Relaxed structures: CaBiSe2Br

In CaBiSe2Br, a fraction x of the Se atoms was replaced by Te. Every composition used one cell of 10 atoms with 4 of these sites, and the atoms and the lattice relaxed.

Ca2Bi2TeSe3Br2 (Cm), relaxed in PBEsol (VASP):
{"group": "Cm", "cell": {"a": 13.846, "b": 4.164, "c": 10.778, "beta": 94.14}, "sites": [["Bi", "2a", 0.2264, 0.5, 0.1812], ["Bi", "2a", 0.2672, 0, 0.8206], ["Br", "2a", 0.1226, 0.5, 0.6016], ["Br", "2a", 0.3799, 0, 0.3907], ["Ca", "2a", 0.0062, 0, 0.4857], ["Ca", "2a", 0.4992, 0.5, 0.0147], ["Se", "2a", 0.1045, 0, 0.2539], ["Se", "2a", 0.1353, 0.5, 0.9501], ["Se", "2a", 0.3541, 0, 0.0567], ["Te", "2a", 0.4044, 0.5, 0.7447]]}

CaBiTeSeBr (C2/m), relaxed in PBEsol (VASP):
{"group": "C2/m", "cell": {"a": 13.953, "b": 4.202, "c": 11.145, "beta": 95.58}, "sites": [["Bi", "4i", 0.2347, 0.5, 0.1745], ["Br", "4i", 0.1144, 0.5, 0.6137], ["Ca", "2a", 0, 0, 0], ["Ca", "2c", 0, 0, 0.5], ["Se", "4i", 0.139, 0.5, 0.95], ["Te", "4i", 0.1043, 0, 0.2576]]}

Ca2Bi2Te3SeBr2 (Cm), relaxed in PBEsol (VASP):
{"group": "Cm", "cell": {"a": 14.365, "b": 4.26, "c": 11.085, "beta": 96.11}, "sites": [["Bi", "2a", 0.2327, 0.5, 0.1791], ["Bi", "2a", 0.2711, 0, 0.82], ["Br", "2a", 0.1169, 0.5, 0.6061], ["Br", "2a", 0.3915, 0, 0.3861], ["Ca", "2a", 0.0015, 0, 0.5013], ["Ca", "2a", 0.4879, 0.5, 0.0114], ["Se", "2a", 0.3559, 0, 0.0526], ["Te", "2a", 0.1082, 0, 0.2616], ["Te", "2a", 0.1338, 0.5, 0.9368], ["Te", "2a", 0.4004, 0.5, 0.7448]]}
